Relaxed point defects in Nb3Ga2 (P4/mbm)

Each is one defect in a periodic cell, named by the atoms that it adds and removes. Nearby atoms may have rearranged, and its site needn't be the most stable one. Unless it was free, the lattice is the bulk crystal's, which may come from another functional.

Mn in place of one Nb atom (Ga24MnNb35, net moment 3.1 μB), relaxed in r2SCAN:
60
Lattice="6.9039 6.9039 0 -6.9039 6.9039 0 0 0 10.534" pbc="T T T"
Mn 0 0 0
Ga 0.845 2.544 0
Nb -3.452 3.452 0
Nb 3.452 3.452 0
Ga -0.86 4.317 0
Ga 2.587 6.044 0
Ga -4.36 6.058 0
Nb 0 6.904 0
Ga 4.36 7.749 0
Ga -2.587 7.764 0
Ga 0.86 9.491 0
Ga -0.845 11.264 0
Nb 1.21 4.667 1.749
Nb -2.237 5.694 1.749
Nb 2.237 8.114 1.749
Nb -1.21 9.141 1.749
Nb -1.237 2.273 1.768
Nb 4.631 5.667 1.768
Nb -4.631 8.14 1.768
Nb 1.237 11.535 1.768
Nb 0 0 3.497
Ga 0.862 2.586 3.507
Nb -3.452 3.452 3.508
Nb 3.452 3.452 3.508
Ga -0.87 4.323 3.514
Ga -4.318 6.042 3.507
Ga 2.581 6.034 3.514
Nb 0 6.904 3.505
Ga -2.581 7.774 3.514
Ga 4.318 7.766 3.507
Ga 0.87 9.485 3.514
Ga -0.862 11.221 3.507
Nb -1.212 2.237 5.267
Nb 1.207 4.66 5.267
Nb -2.244 5.697 5.267
Nb 4.667 5.692 5.267
Nb -4.667 8.116 5.267
Nb 2.244 8.111 5.267
Nb -1.207 9.148 5.267
Nb 1.212 11.571 5.267
Nb 0 0 7.037
Ga 0.862 2.586 7.027
Nb -3.452 3.452 7.026
Nb 3.452 3.452 7.026
Ga -0.87 4.323 7.02
Ga -4.318 6.042 7.027
Ga 2.581 6.034 7.02
Nb 0 6.904 7.029
Ga -2.581 7.774 7.02
Ga 4.318 7.766 7.027
Ga 0.87 9.485 7.02
Ga -0.862 11.221 7.027
Nb -1.237 2.273 8.766
Nb 1.21 4.667 8.785
Nb -2.237 5.694 8.785
Nb 4.631 5.667 8.766
Nb -4.631 8.14 8.766
Nb 2.237 8.114 8.785
Nb -1.21 9.141 8.785
Nb 1.237 11.535 8.766

Mn in place of one Ga atom (Ga23MnNb36, net moment 3.8 μB), relaxed in r2SCAN:
60
Lattice="6.9039 6.9039 0 -6.9039 6.9039 0 0 0 10.534" pbc="T T T"
Ga 0.862 2.581 0
Nb -3.451 3.458 0
Ga -0.87 4.314 0
Ga -4.318 6.037 0
Mn 2.575 6.027 0
Nb -6.898 6.905 0
Nb -0.007 6.901 0
Ga -2.585 7.771 0
Ga 4.308 7.76 0
Ga 0.864 9.49 0
Nb -3.455 10.349 0
Ga -0.866 11.22 0
Nb 1.208 4.66 1.748
Nb 4.675 5.703 1.749
Nb 2.251 8.127 1.749
Nb -1.214 2.238 1.756
Nb -2.24 5.686 1.756
Nb -4.67 8.115 1.756
Nb -1.21 9.146 1.758
Nb 1.212 11.568 1.756
Nb 0 0.001 3.512
Ga 0.869 2.588 3.516
Nb -3.45 3.452 3.512
Ga -0.864 4.321 3.516
Ga -4.32 6.036 3.511
Ga 2.587 6.039 3.486
Nb -0.001 6.906 3.514
Ga -2.588 7.768 3.508
Ga 4.32 7.772 3.516
Ga 0.867 9.489 3.514
Nb -3.45 10.355 3.514
Ga -0.867 11.223 3.514
Nb -1.208 2.244 5.267
Nb 1.222 4.674 5.267
Nb -2.247 5.693 5.267
Nb 4.656 5.692 5.267
Nb -4.663 8.109 5.267
Nb 2.24 8.108 5.267
Nb -1.218 9.138 5.267
Nb 1.212 11.568 5.267
Nb 0 0.001 7.022
Ga 0.869 2.588 7.018
Nb -3.45 3.452 7.022
Ga -0.864 4.321 7.018
Ga -4.32 6.036 7.023
Ga 2.587 6.039 7.048
Nb -0.001 6.906 7.02
Ga -2.588 7.768 7.026
Ga 4.32 7.772 7.018
Ga 0.867 9.489 7.02
Nb -3.45 10.355 7.02
Ga -0.867 11.223 7.02
Nb -1.214 2.238 8.778
Nb 1.208 4.66 8.786
Nb -2.24 5.686 8.777
Nb 4.675 5.703 8.785
Nb -4.67 8.115 8.777
Nb 2.251 8.127 8.785
Nb -1.21 9.146 8.776
Nb 1.212 11.568 8.778

One Nb vacancy (Ga24Nb35), relaxed in r2SCAN:
59
Lattice="6.9039 6.9039 0 -6.9039 6.9039 0 0 0 10.534" pbc="T T T"
Nb -0.003 0.019 0.008
Nb -3.433 3.449 0.008
Ga 0.905 2.644 0.113
Ga -0.808 4.357 0.113
Ga 2.462 5.914 0.265
Nb -1.283 2.169 1.756
Nb -2.298 5.735 1.756
Nb 4.732 5.696 1.756
Nb -4.621 8.058 1.756
Nb 2.244 8.184 1.756
Nb -1.217 9.139 1.756
Nb 1.225 11.581 1.756
Ga 2.462 5.914 3.246
Ga 0.905 2.644 3.398
Ga -0.808 4.357 3.398
Nb -0.003 0.019 3.504
Nb -3.433 3.449 3.504
Ga -4.325 6.031 3.54
Nb -0.01 6.947 3.521
Ga 4.271 7.723 3.53
Ga -2.588 7.768 3.536
Ga 0.873 9.508 3.523
Nb -3.409 10.346 3.521
Ga -0.848 11.229 3.523
Nb -1.189 2.263 5.226
Nb 1.226 4.678 5.231
Nb -2.22 5.668 5.253
Nb 4.63 5.679 5.256
Nb -4.688 8.136 5.253
Nb 2.227 8.082 5.256
Nb -1.208 9.148 5.276
Nb 1.211 11.567 5.279
Nb -0.002 0.005 7.023
Ga 0.867 2.602 7.023
Nb -3.447 3.45 7.023
Nb 3.452 3.452 7.023
Ga -0.85 4.319 7.023
Ga -4.31 6.046 7.023
Ga 2.583 6.035 7.023
Nb 0 6.904 7.023
Ga -2.593 7.763 7.023
Ga 4.331 7.783 7.023
Ga 0.881 9.485 7.023
Ga -0.871 11.237 7.023
Nb -1.189 2.263 8.819
Nb 1.226 4.678 8.815
Nb -2.22 5.668 8.793
Nb 4.63 5.679 8.789
Nb -4.688 8.136 8.793
Nb 2.227 8.082 8.789
Nb -1.208 9.148 8.769
Nb 1.211 11.567 8.767
Ga -4.325 6.031 10.505
Nb -0.01 6.947 10.525
Ga 4.271 7.723 10.516
Ga -2.588 7.768 10.509
Ga 0.873 9.508 10.523
Nb -3.409 10.346 10.525
Ga -0.848 11.229 10.523

One Ga vacancy (Ga23Nb36), relaxed in r2SCAN:
59
Lattice="6.9039 6.9039 0 -6.9039 6.9039 0 0 0 10.534" pbc="T T T"
Ga 0.865 2.583 0
Nb 3.422 3.514 0
Ga -0.868 4.317 0
Ga -4.316 6.04 0
Nb 0.062 6.874 0
Nb 6.888 6.908 0
Ga 4.208 7.66 0
Ga -2.572 7.784 0
Ga 0.862 9.482 0
Nb 3.456 10.34 0
Ga -0.874 11.218 0
Nb -1.228 2.224 1.727
Nb 1.245 4.697 1.702
Nb -2.241 5.695 1.75
Nb -4.661 8.115 1.75
Nb 4.666 5.694 1.76
Nb 2.242 8.118 1.76
Nb -1.209 9.147 1.757
Nb 1.211 11.567 1.754
Ga 0.865 2.595 3.486
Nb 3.451 3.458 3.507
Ga -0.857 4.317 3.486
Ga -4.316 6.04 3.516
Ga 2.589 6.041 3.487
Nb 0.006 6.903 3.507
Nb 6.895 6.898 3.498
Ga -2.584 7.772 3.509
Ga 4.322 7.774 3.522
Ga 0.864 9.487 3.51
Nb 3.446 10.347 3.498
Ga -0.869 11.22 3.51
Nb -1.199 2.253 5.267
Nb 1.217 4.669 5.267
Nb -2.22 5.69 5.267
Nb 4.659 5.688 5.267
Nb -4.666 8.136 5.267
Nb 2.236 8.111 5.267
Nb -1.212 9.144 5.267
Nb 1.211 11.567 5.267
Ga 0.865 2.595 7.048
Nb 3.451 3.458 7.027
Ga -0.857 4.317 7.048
Ga -4.316 6.04 7.018
Ga 2.589 6.041 7.047
Nb 0.006 6.903 7.027
Nb 6.895 6.898 7.036
Ga -2.584 7.772 7.025
Ga 4.322 7.774 7.012
Ga 0.864 9.487 7.024
Nb 3.446 10.347 7.036
Ga -0.869 11.22 7.024
Nb -1.228 2.224 8.807
Nb 1.245 4.697 8.832
Nb -2.241 5.695 8.784
Nb 4.666 5.694 8.774
Nb -4.661 8.115 8.784
Nb 2.242 8.118 8.774
Nb -1.209 9.147 8.777
Nb 1.211 11.567 8.78
